Relaxed surfaces of PbNiO3 (R3c)

Miller indices refer to the conventional cell with roughly a = 5.4 Å, c = 14.1 Å. A slab's termination, or an adsorbate's site, needn't be the most stable one. Unless it was free, the lattice is the bulk crystal's, which may come from another functional.

A (0001) slab (6 Ni, 18 O and 6 Pb atoms, net moment 2 μB), relaxed in r2SCAN with the first 10 atoms held:
30
Lattice="5.375 0 0 -2.6875 4.6549 0 0 0 27.767" pbc="T T F"
Ni 0 3.103 11.882
O 0.651 1.46 12.871
O -1.749 3.361 12.871
O 1.098 4.489 12.871
Pb 2.687 1.552 13.549
Ni 0 0 14.218
O 1.749 0.258 15.207
O 4.277 1.386 15.207
O 2.036 3.011 15.207
Pb 0 3.103 15.885
Ni 0 0 7.813
O 3.607 0.21 8.204
O 1.066 1.426 8.204
O 3.39 3.018 8.204
Pb 0 3.103 8.935
Ni 2.687 1.552 9.404
O -0.973 1.794 10.538
O 1.62 2.915 10.538
O -0.647 4.6 10.538
Pb 0 0 11.205
Ni 2.687 1.552 16.598
O 0.87 1.815 17.564
O -1.551 2.994 17.564
O 0.68 4.501 17.564
Pb 0 0 18.515
Ni 0 3.103 18.761
O -0.648 1.671 19.768
O 1.564 3.258 19.768
O -0.916 4.381 19.768
Pb 2.687 1.552 20.745

A (11-23) slab (10 Ni, 30 O and 10 Pb atoms, net moment 2.1 μB), relaxed in r2SCAN with the first 15 atoms held:
50
Lattice="5.6085 0 0 2.5756 8.9464 0 0 0 25.7344" pbc="T T F"
O 4.599 0.022 10.846
O 5.498 3.434 10.984
Pb 3.31 3.891 11.536
Ni 3.008 0.749 11.869
O 1.17 1.45 12.576
Pb 6.114 6.313 12.701
O 2.694 7.029 12.714
O 3.975 2.181 12.927
Ni 5.812 3.171 13.034
O 1.795 4.423 12.962
O 4.599 4.866 13.176
O 5.498 8.277 13.314
Pb 3.31 8.735 13.865
Ni 3.008 5.593 14.199
O 6.779 6.294 14.905
Ni 5.414 0.425 7.67
O 3.654 0.815 7.989
Pb 3.122 5.528 8.114
O 5.236 6.209 8.07
O 4.176 3.549 8.231
O 1.113 1.448 8.379
Ni 2.714 2.489 8.45
O 1.622 4.016 8.499
O 2.372 7.634 8.466
Pb 5.804 7.951 9.192
Ni 5.602 4.742 9.45
O 3.75 5.564 10.262
Pb 0.501 1.468 10.441
O 2.698 2.173 10.409
O 6.566 6.263 10.557
Ni 2.745 7.278 10.718
O 4.344 8.494 10.664
O 5.764 2.953 15.045
Pb 3.609 2.212 15.052
O 3.975 7.031 15.212
O 4.839 0.328 15.287
Ni 5.813 8.026 15.329
O 2.049 0.769 15.444
O 2.971 4.196 15.543
Pb 6.335 4.667 16.324
Ni 0.567 1.551 16.544
O 4.186 2.277 17.232
Pb 3.673 7.059 17.346
O 5.724 7.785 17.252
O 1.579 3.011 17.49
Ni 3.231 3.927 17.496
O 4.699 5.038 17.651
O 2.25 5.488 17.792
O 0.378 0.039 17.92
Pb 3.871 0.472 18.583

A (01-12) slab (6 Ni, 18 O and 6 Pb atoms), relaxed in r2SCAN with the first 10 atoms held:
30
Lattice="5.375 0 0 0 5.6085 0 0 0 24.4684" pbc="T T F"
O 4.724 0.118 11.087
O 3.339 2.923 11.087
Pb 2.687 0.735 11.386
Pb 0 3.539 11.386
O 1.098 2.023 12.441
O 1.59 4.828 12.441
Ni 0 0.433 13.048
Ni 2.687 3.237 13.048
O 3.626 1.399 13.381
O 4.437 4.203 13.381
Pb 2.76 0.427 7.189
O 0.522 5.45 7.306
O 2.142 2.752 7.403
Pb 0.116 3.387 7.713
O 4.376 1.813 8.63
O 3.74 4.464 8.705
Ni 0.027 0.243 9.192
Ni 2.764 2.929 9.188
O 1.854 1.244 9.483
O 1.039 4.04 9.617
O 0.624 0.41 14.87
O 2.099 3.245 14.912
Pb 2.68 1.002 15.311
Pb 0 3.764 15.304
O 4.31 2.211 16.392
O 3.858 5.117 16.373
Ni 0.084 0.689 16.768
Ni 2.54 3.578 16.823
O 1.617 1.718 17.078
O 0.948 4.636 17.1

A (11-20) slab (8 Ni, 24 O and 8 Pb atoms), relaxed in r2SCAN:
40
Lattice="5.6085 0 0 0.4573 7.7548 0 0 0 24.6779" pbc="T T F"
O 4.789 7.264 7.447
O 1.339 4.265 7.473
O 2.813 2.061 7.69
Pb 0.258 2.141 7.91
Ni 2.998 0.375 8.345
Pb 0.714 6.095 8.338
Ni 2.84 3.761 8.484
O 2.903 5.521 9.014
O 1.177 0.198 9.052
O 4.42 3.255 9.405
O 1.667 3.107 9.918
O 3.799 0.307 10.111
O 5.724 5.76 10.37
Pb 3.263 2.208 11.043
Ni 5.768 3.824 10.962
Pb 3.555 6.041 10.993
Ni 0.477 7.726 10.985
O 5.485 1.874 11.607
O 3.983 4.173 11.988
O 2.061 7.136 12.079
O 4.865 7.136 12.597
O 1.179 4.173 12.688
O 2.681 1.874 13.07
Pb 0.459 2.208 13.634
Ni 2.963 3.824 13.715
Pb 0.751 6.041 13.683
Ni 3.281 7.726 13.692
O 2.919 5.76 14.306
O 0.994 0.307 14.565
O 4.471 3.107 14.758
O 1.616 3.255 15.272
O 3.981 0.198 15.624
O 5.707 5.52 15.661
Ni 5.645 3.761 16.193
Ni 0.194 0.375 16.331
Pb 3.518 6.095 16.338
Pb 3.062 2.141 16.766
O 5.618 2.061 16.986
O 4.143 4.265 17.203
O 1.982 7.261 17.229

A (10-14) slab (8 Ni, 24 O and 8 Pb atoms, net moment 0.1 μB), relaxed in r2SCAN with the first 16 atoms held:
40
Lattice="5.375 0 0 0 7.7682 0 0 0 24.9391" pbc="T T F"
Pb 0 2.39 10.555
Pb 0 6.274 10.555
Ni 2.687 0.147 10.955
Ni 2.687 4.031 10.955
O 2.036 2.055 11.153
O 3.339 5.939 11.153
O 4.277 3.354 12.13
O 1.098 7.238 12.13
O 3.626 0.371 12.809
O 1.749 4.255 12.809
Pb 2.687 2.225 13.355
Pb 2.687 6.109 13.355
Ni 0 3.866 13.754
Ni 0 7.75 13.754
O 0.651 1.89 13.952
O 4.724 5.774 13.952
O 3.621 0.449 7.151
O 1.608 4.746 7.199
Pb 2.726 2.615 7.504
Pb 2.685 6.431 7.797
Ni 5.222 0.343 8.23
O 0.629 2.222 8.299
Ni 0.087 4.221 8.276
O 4.749 6.066 8.371
O 3.817 3.509 9.306
O 1.548 7.44 9.317
O 4.421 0.515 10.031
O 0.966 4.426 10.041
O 3.826 3.233 14.854
O 1.549 7.117 14.853
O 4.297 0.239 15.66
O 1.078 4.124 15.661
Pb 0.052 2.042 16.227
Pb 5.323 5.926 16.227
Ni 2.787 3.732 16.419
Ni 2.588 7.616 16.418
O 2.134 1.798 16.581
O 3.241 5.682 16.581
O 4.241 3.345 17.396
O 1.133 7.23 17.395

A (10-17) slab (12 Ni, 36 O and 12 Pb atoms, net moment 1.9 μB), relaxed in r2SCAN with the first 24 atoms held:
60
Lattice="5.375 0 0 -2.6875 11.8234 0 0 0 25.9294" pbc="T T F"
O -1.749 8.695 10.888
Ni 2.687 0.491 10.979
Pb 2.687 10.625 10.98
O 4.277 3.885 11.362
O 0.651 10.441 11.64
O 1.749 4.921 11.808
Pb 2.687 6.851 11.9
Ni 0 8.54 11.899
O 1.098 0.111 12.282
O -0.651 6.667 12.559
O 3.626 1.147 12.728
Pb 2.687 3.077 12.819
Ni 0 4.767 12.819
O 1.59 8.161 13.202
O 0.651 2.894 13.479
O -0.938 9.197 13.647
Ni 0 0.993 13.738
Pb 0 11.127 13.739
O 3.785 4.387 14.121
O 2.036 10.944 14.399
O 0.938 5.423 14.567
Pb 0 7.353 14.659
Ni 2.687 9.043 14.658
O 1.59 0.613 15.041
Pb 2.8 2.219 7.175
O 3.939 0.289 7.336
Pb 0.018 10.214 7.882
O 0.735 1.656 8.029
O -0.86 7.97 8.128
Ni -2.667 11.821 8.403
O 3.709 3.517 8.784
O 2.098 9.982 8.809
O 1.16 4.492 9.11
Pb 0.018 6.318 9.173
Ni 2.907 8.103 9.179
O -1.127 11.379 9.504
O 3.336 6.191 9.843
Pb 0.033 2.655 9.869
O 4.455 0.665 10.046
Ni 2.72 4.277 10.171
O 1.146 7.681 10.415
O 2.007 2.402 10.76
O 3.345 7.199 15.338
O 4.279 1.681 15.568
Pb 0.042 3.53 15.616
Ni 2.727 5.239 15.714
O 1.095 8.76 15.854
O 2.08 3.284 16.121
O -1.61 9.812 16.405
Ni 2.563 1.479 16.451
Pb 2.614 11.665 16.6
O -0.991 4.943 16.839
O 0.54 11.544 17.03
Ni 0.07 9.683 17.289
O 1.814 6.114 17.354
Pb 2.697 8.047 17.412
O 1.13 1.282 17.523
Ni -0.008 6.212 17.704
O -0.565 7.975 17.978
O 1.583 9.602 18.294

A (11-26) slab (12 Ni, 36 O and 12 Pb atoms, net moment 2.4 μB), relaxed in r2SCAN with the first 20 atoms held:
60
Lattice="7.7682 0 0 -3.719 8.5346 0 0 0 24.1435" pbc="T T F"
O -0.2 8.476 10.736
Pb -1.329 4.498 10.821
Pb 2.555 4.498 10.821
O 2.22 2.379 10.924
O 0.701 5.564 11.029
Ni 0.312 1.829 11.325
Ni 4.196 1.829 11.325
O 6.104 1.148 11.352
O 3.684 6.402 11.456
O 4.585 3.791 11.644
O -0.2 3.398 12.499
Pb -1.164 7.955 12.584
Pb 2.72 7.955 12.584
O -1.499 5.836 12.687
O 0.701 0.486 12.792
O 2.385 4.605 13.115
Ni 0.477 5.286 13.088
Ni 4.362 5.286 13.088
O 3.684 1.324 13.219
O 0.866 7.248 13.407
Pb 2.418 6.274 7.152
O -0.274 1.7 7.429
O 5.961 3.966 7.486
Pb -1.475 6.108 7.514
O 4.525 7.176 7.577
O 2.105 2.898 7.869
Ni 0.106 3.406 7.87
Ni 4.089 3.496 8.039
O 0.481 5.235 8.018
O -0.335 7.947 7.968
Pb 2.313 1.049 8.949
O 3.498 5.073 8.931
Pb 6.347 1.031 9.05
O 2.215 7.458 9.079
O 4.424 2.038 9.209
Ni 0.326 6.942 9.613
Ni 4.186 6.905 9.567
O -0.325 2.964 9.736
O -1.66 6.254 9.7
O 0.559 0.3 9.958
O 3.854 6.858 14.203
O 6.34 0.73 14.427
Pb -1.198 2.895 14.364
Pb 2.718 2.859 14.367
O 4.715 4.019 14.492
Ni 0.512 0.167 14.78
O -1.36 8.124 14.802
Ni 4.416 0.279 14.895
O -0.048 4.872 14.942
O 0.84 2.169 15.156
O 3.956 1.937 15.927
Pb 2.999 6.465 16.194
O 2.51 4.234 16.284
Pb -1.05 6.491 16.295
O 1.098 7.444 16.284
Ni 0.579 3.702 16.375
Ni 4.549 3.654 16.438
O -1.377 3.166 16.54
O -3.409 8.148 16.468
O 4.767 5.346 16.998

A (01-15) slab (10 Ni, 30 O and 10 Pb atoms, net moment 1.1 μB), relaxed in r2SCAN with the first 20 atoms held:
50
Lattice="5.375 0 0 2.6875 9.0561 0 0 0 26.0642" pbc="T T F"
O 3.339 5.236 10.812
O 4.437 0.343 11.032
Pb 5.375 5.665 11.346
Ni 5.375 2.146 11.518
O 6.473 3.844 11.65
O 4.724 7.77 12.013
O 3.626 2.877 12.232
Pb 2.687 8.199 12.546
Ni 2.687 4.68 12.719
O 6.965 6.378 12.851
O 0.651 1.248 13.213
O 4.437 5.411 13.433
Pb 2.687 1.677 13.747
Ni 5.375 7.215 13.919
O 6.473 8.912 14.052
O 2.036 3.783 14.414
O 3.626 7.946 14.634
Pb 5.375 4.211 14.948
Ni 5.375 0.693 15.12
O 4.277 2.39 15.252
O 5.751 2.148 7.459
O 2.356 6.941 7.646
Pb 5.478 7.176 7.578
Ni 5.426 3.717 8.277
O 4.398 5.243 8.331
O 3.294 0.189 8.692
O 1.746 4.368 8.739
Pb 5.405 0.55 8.862
Ni 2.788 6.06 9.132
O 3.949 7.894 9.435
O 4.712 2.726 9.753
O 6.467 6.824 9.908
Pb 2.664 3.095 10.167
Ni 5.427 8.648 10.347
O 1.566 1.293 10.494
O 6.017 6.322 15.54
O 1.728 1.444 15.81
Pb 2.695 6.677 16.099
Ni 2.69 3.261 16.34
O 3.856 4.941 16.502
O 7.34 8.869 16.735
O 6.312 4.019 17.019
Ni 5.496 5.923 17.403
Pb 2.641 0.432 17.464
O 4.353 7.508 17.642
O 3.377 2.377 17.992
O 7.146 6.631 18.127
Ni 2.708 8.245 18.397
O 0.895 0.76 18.82
Pb 5.418 2.861 18.772
